Relaxed structures: I-4 ZnGa2Se4(100) on Pm-3m KMgF3(100)

1 cell of ZnGa2Se4(100) on 4 of KMgF3(100), with [010] along [011]; the film is strained by +2.7% and +1.0% in the plane and −1.8% along its normal. The learned potential PET-MAD placed the film on the substrate, for up to three pairs of terminations. DFT then relaxed up to 6 Å on each side of the interface, with the rest of the substrate held and the rest of the film rigid, and the same atoms of each slab alone.

The interface (60 F, 14 Ga, 20 K, 20 Mg, 28 Se and 7 Zn atoms), relaxed in r2SCAN+rVV10:
149
Lattice="3.95 3.95 0 -7.9 7.9 0 0 0 53.76" pbc="T T F"
F -0.003 1.976 6.876
F -1.984 3.95 6.876
F 1.966 3.95 6.876
F -3.953 5.926 6.876
F -0.003 5.926 6.876
F -5.934 7.899 6.876
F -1.984 7.899 6.876
F -3.953 9.876 6.876
Mg 1.971 1.976 6.985
Mg -1.979 5.926 6.985
Mg 1.971 5.926 6.985
Mg -1.979 9.876 6.985
F 1.974 1.975 8.924
K -0.003 3.949 8.869
K 3.947 3.949 8.869
F -1.976 5.925 8.924
F 1.974 5.925 8.924
K -3.953 7.899 8.869
K -0.003 7.899 8.869
F -1.976 9.875 8.924
Mg -1.974 1.976 10.905
F -0.002 1.975 10.897
Mg 1.976 1.976 10.905
F -1.979 3.951 10.898
F 1.971 3.95 10.898
Mg -5.924 5.926 10.905
F -3.952 5.925 10.897
Mg -1.974 5.926 10.905
F -0.002 5.925 10.897
F -5.929 7.901 10.898
F -1.979 7.901 10.898
F -3.952 9.875 10.897
K 0 0 12.886
F -1.975 1.975 12.886
F 1.975 1.975 12.886
K -3.95 3.95 12.886
K 0 3.95 12.886
F -5.925 5.925 12.886
F -1.975 5.925 12.886
K -3.95 7.9 12.886
Mg -1.975 1.975 14.861
F 0 1.975 14.861
Mg 1.975 1.975 14.861
F -1.975 3.95 14.861
F 1.975 3.95 14.861
Mg -5.925 5.925 14.861
F -3.95 5.925 14.861
Mg -1.975 5.925 14.861
F 0 5.925 14.861
F -5.925 7.9 14.861
F -1.975 7.9 14.861
F -3.95 9.875 14.861
K 0 0 16.836
F -1.975 1.975 16.836
F 1.975 1.975 16.836
K -3.95 3.95 16.836
K 0 3.95 16.836
F -5.925 5.925 16.836
F -1.975 5.925 16.836
K -3.95 7.9 16.836
Mg -1.975 1.975 18.811
F 0 1.975 18.811
Mg 1.975 1.975 18.811
F -1.975 3.95 18.811
F 1.975 3.95 18.811
Mg -5.925 5.925 18.811
F -3.95 5.925 18.811
Mg -1.975 5.925 18.811
F 0 5.925 18.811
F -5.925 7.9 18.811
F -1.975 7.9 18.811
F -3.95 9.875 18.811
F -1.975 1.98 20.794
K -3.95 3.953 20.79
K 0 3.952 20.787
F -5.922 5.927 20.802
F -1.976 5.928 20.8
K -7.898 7.899 20.79
K -3.948 7.9 20.794
F -5.922 9.87 20.797
Mg -1.973 1.976 22.792
F 0 1.976 22.764
Mg 1.975 1.978 22.794
F -1.97 3.953 22.769
F 1.973 3.954 22.753
Mg -5.922 5.926 22.807
F -3.946 5.927 22.78
Mg -1.971 5.928 22.803
F 0.003 5.928 22.767
F -5.925 7.902 22.785
F -1.969 7.901 22.778
F -3.948 9.875 22.775
K -3.921 3.946 24.683
K 0.004 3.947 24.686
K 3.928 3.951 24.691
K -3.948 7.901 24.7
F 1.962 2.025 24.76
F -5.918 5.919 24.784
F -1.957 5.915 24.781
F 1.973 5.925 24.765
Se -5.952 8.262 27.443
Se -1.895 8.277 27.527
Ga -5.904 6.365 28.768
Ga -2.025 6.857 29.327
Zn -5.774 9.679 29.265
Se -0.052 2.343 30.245
Se 0.121 6.223 30.193
Se -4.002 6.325 30.436
Se -3.782 10.18 30.465
Ga 0.002 0.381 31.7
Zn -3.83 4.252 31.721
Ga 0.05 4.292 31.687
Se -5.817 8.254 32.966
Se -2.01 8.252 32.989
Se 2.002 4.432 33.117
Se -1.869 4.215 33.163
Zn 2.032 2.331 34.412
Ga -5.875 6.29 34.402
Ga -1.931 6.3 34.407
Se -0.063 2.337 35.706
Se 0.134 6.272 35.677
Se -3.9 6.387 35.82
Se -3.873 10.162 35.855
Ga 0.044 0.375 37.124
Zn -3.893 4.306 37.13
Ga 0.05 4.315 37.119
Se -5.792 8.247 38.394
Se -2.038 8.262 38.423
Se 2.025 4.412 38.537
Se -1.898 4.237 38.572
Zn 2.032 2.331 39.847
Ga -5.875 6.29 39.836
Ga -1.931 6.3 39.841
Se -0.063 2.337 41.14
Se 0.134 6.272 41.111
Se -3.893 6.381 41.257
Se -3.885 10.178 41.285
Ga 0.04 0.398 42.573
Zn -3.858 4.273 42.559
Ga 0.072 4.316 42.556
Se -5.819 8.16 43.824
Se -1.985 8.371 43.83
Se 2.018 4.411 44.011
Se -1.866 4.239 44.056
Ga -2.488 6.377 44.942
Zn -5.307 10.156 45.036
Ga -5.946 6.321 45.507
Se -3.897 6.226 46.745
Se -3.885 10.313 46.852

The strained slab of I-4 ZnGa2Se4(100) alone (14 Ga, 28 Se and 7 Zn atoms), relaxed in r2SCAN+rVV10:
49
Lattice="3.95 3.95 0 -7.9 7.9 0 0 0 33.6" pbc="T T F"
Se -5.952 8.25 7.083
Se -1.854 8.272 7.203
Ga -5.901 6.368 8.424
Zn -5.768 9.667 8.904
Ga -2.02 6.865 9.003
Se -0.04 2.345 9.91
Se 0.125 6.231 9.867
Se -4.002 6.342 10.107
Se -3.78 10.184 10.119
Ga 0.008 0.382 11.361
Zn -3.825 4.265 11.386
Ga 0.057 4.293 11.354
Se -5.814 8.257 12.635
Se -2.005 8.259 12.659
Se -1.865 4.221 12.829
Se 2.01 4.434 12.784
Zn 2.04 2.336 14.081
Ga -5.867 6.296 14.07
Ga -1.923 6.305 14.076
Se 0.142 6.277 15.346
Se -0.055 2.342 15.374
Se -3.892 6.392 15.489
Se -3.865 10.167 15.524
Ga 0.052 0.38 16.793
Zn -3.885 4.311 16.798
Ga 0.058 4.321 16.788
Se -5.783 8.252 18.063
Se -2.03 8.267 18.092
Se -1.89 4.242 18.241
Se 2.033 4.417 18.206
Zn 2.04 2.336 19.515
Ga -5.867 6.296 19.505
Ga -1.923 6.305 19.51
Se -0.055 2.342 20.809
Se 0.142 6.277 20.78
Se -3.885 6.386 20.925
Se -3.877 10.184 20.953
Ga 0.048 0.404 22.241
Zn -3.85 4.278 22.227
Ga 0.08 4.321 22.225
Se -5.811 8.165 23.492
Se -1.977 8.377 23.499
Se -1.858 4.244 23.725
Se 2.026 4.416 23.679
Ga -2.48 6.382 24.61
Zn -5.299 10.161 24.705
Ga -5.938 6.326 25.176
Se -3.889 6.232 26.413
Se -3.877 10.318 26.521

The interface (60 F, 14 Ga, 20 K, 20 Mg, 28 Se and 7 Zn atoms), relaxed in r2SCAN+rVV10:
149
Lattice="3.95 3.95 0 -7.9 7.9 0 0 0 53.76" pbc="T T F"
F 1.971 1.975 6.887
F -1.979 5.925 6.887
F 1.971 5.925 6.887
F -1.979 9.875 6.887
K -0.001 3.949 6.962
K 3.949 3.949 6.962
K -3.951 7.899 6.962
K -0.001 7.899 6.962
F -0.002 1.975 8.881
Mg 1.972 1.975 8.866
F -1.976 3.95 8.882
F 1.974 3.95 8.882
F -3.952 5.925 8.881
Mg -1.978 5.925 8.866
F -0.002 5.925 8.881
Mg 1.972 5.925 8.866
F -5.926 7.9 8.882
F -1.976 7.9 8.882
F -3.952 9.875 8.881
Mg -1.978 9.875 8.866
F 1.973 1.975 10.859
K -0.003 3.946 10.87
K 3.947 3.946 10.87
F -1.977 5.925 10.859
F 1.973 5.925 10.859
K -3.953 7.896 10.87
K -0.003 7.896 10.87
F -1.977 9.875 10.859
Mg -1.975 1.975 12.845
F 0 1.975 12.845
Mg 1.975 1.975 12.845
F -1.975 3.95 12.845
F 1.975 3.95 12.845
Mg -5.925 5.925 12.845
F -3.95 5.925 12.845
Mg -1.975 5.925 12.845
F 0 5.925 12.845
F -5.925 7.9 12.845
F -1.975 7.9 12.845
F -3.95 9.875 12.845
K 0 0 14.82
F -1.975 1.975 14.82
F 1.975 1.975 14.82
K -3.95 3.95 14.82
K 0 3.95 14.82
F -5.925 5.925 14.82
F -1.975 5.925 14.82
K -3.95 7.9 14.82
Mg -1.975 1.975 16.795
F 0 1.975 16.795
Mg 1.975 1.975 16.795
F -1.975 3.95 16.795
F 1.975 3.95 16.795
Mg -5.925 5.925 16.795
F -3.95 5.925 16.795
Mg -1.975 5.925 16.795
F 0 5.925 16.795
F -5.925 7.9 16.795
F -1.975 7.9 16.795
F -3.95 9.875 16.795
K 0 0 18.77
F -1.975 1.975 18.77
F 1.975 1.975 18.77
K -3.95 3.95 18.77
K 0 3.95 18.77
F -5.925 5.925 18.77
F -1.975 5.925 18.77
K -3.95 7.9 18.77
Mg -1.975 5.925 20.746
Mg 1.97 5.925 20.746
Mg -1.978 9.873 20.75
F -0.008 1.975 20.755
Mg 1.967 1.973 20.754
F 1.97 3.95 20.766
F -1.978 3.951 20.761
F -3.949 5.923 20.76
F -0.002 5.925 20.753
F -5.93 7.898 20.76
F -1.977 7.899 20.756
F -3.956 9.873 20.768
F 1.931 1.969 22.738
F -1.955 5.927 22.731
F 1.954 5.938 22.73
F -1.962 9.86 22.729
K -0.002 3.943 22.789
K 3.939 3.943 22.791
K -3.967 7.9 22.785
K -0.007 7.905 22.782
Mg 1.949 1.973 24.694
F -3.95 5.919 24.726
Mg -1.978 5.922 24.664
Mg 1.962 5.929 24.664
F -3.961 9.866 24.654
Mg -1.996 9.866 24.674
F -0.027 1.975 24.784
F -1.987 3.953 24.809
F 1.96 3.961 24.777
F -0.008 5.929 24.823
F -5.933 7.889 24.802
F -1.982 7.888 24.831
Se -5.167 10.005 27.503
Se -5.052 6.061 27.594
Ga -5.349 8.1 28.792
Zn 2.629 3.556 29.296
Ga -1.49 8.585 29.352
Se -3.291 4.008 30.229
Se 0.468 4.087 30.275
Se -7.196 7.992 30.465
Se -3.455 8.091 30.493
Ga 0.549 2.124 31.726
Zn -3.28 5.996 31.74
Ga 0.589 6.039 31.72
Se -5.414 6.047 33.015
Se -5.273 9.998 32.994
Se -1.403 2.22 33.144
Se -1.327 5.95 33.199
Zn 2.576 4.073 34.437
Ga -5.331 8.033 34.426
Ga -1.387 8.042 34.432
Se -3.273 4.064 35.701
Se 0.481 4.079 35.73
Se -3.356 8.129 35.845
Se -7.28 7.954 35.879
Ga 0.588 2.117 37.149
Ga 0.594 6.058 37.143
Zn -3.349 6.048 37.154
Se -5.444 6.054 38.447
Se -5.248 9.989 38.419
Se -1.381 2.204 38.562
Se -1.354 5.979 38.596
Zn 2.576 4.073 39.871
Ga -5.331 8.033 39.861
Ga -1.387 8.042 39.866
Se -3.273 4.064 41.136
Se 0.481 4.079 41.164
Se -7.291 7.97 41.309
Se -3.349 8.123 41.281
Ga 0.584 2.14 42.597
Zn -3.314 6.015 42.583
Ga 0.616 6.058 42.58
Se -5.275 9.902 43.848
Se -5.391 6.164 43.854
Se -1.388 2.203 44.035
Se -1.323 5.981 44.081
Ga -1.944 8.119 44.966
Zn 3.136 3.998 45.061
Ga -5.402 8.063 45.531
Se -3.353 7.968 46.769
Se -7.291 8.105 46.877
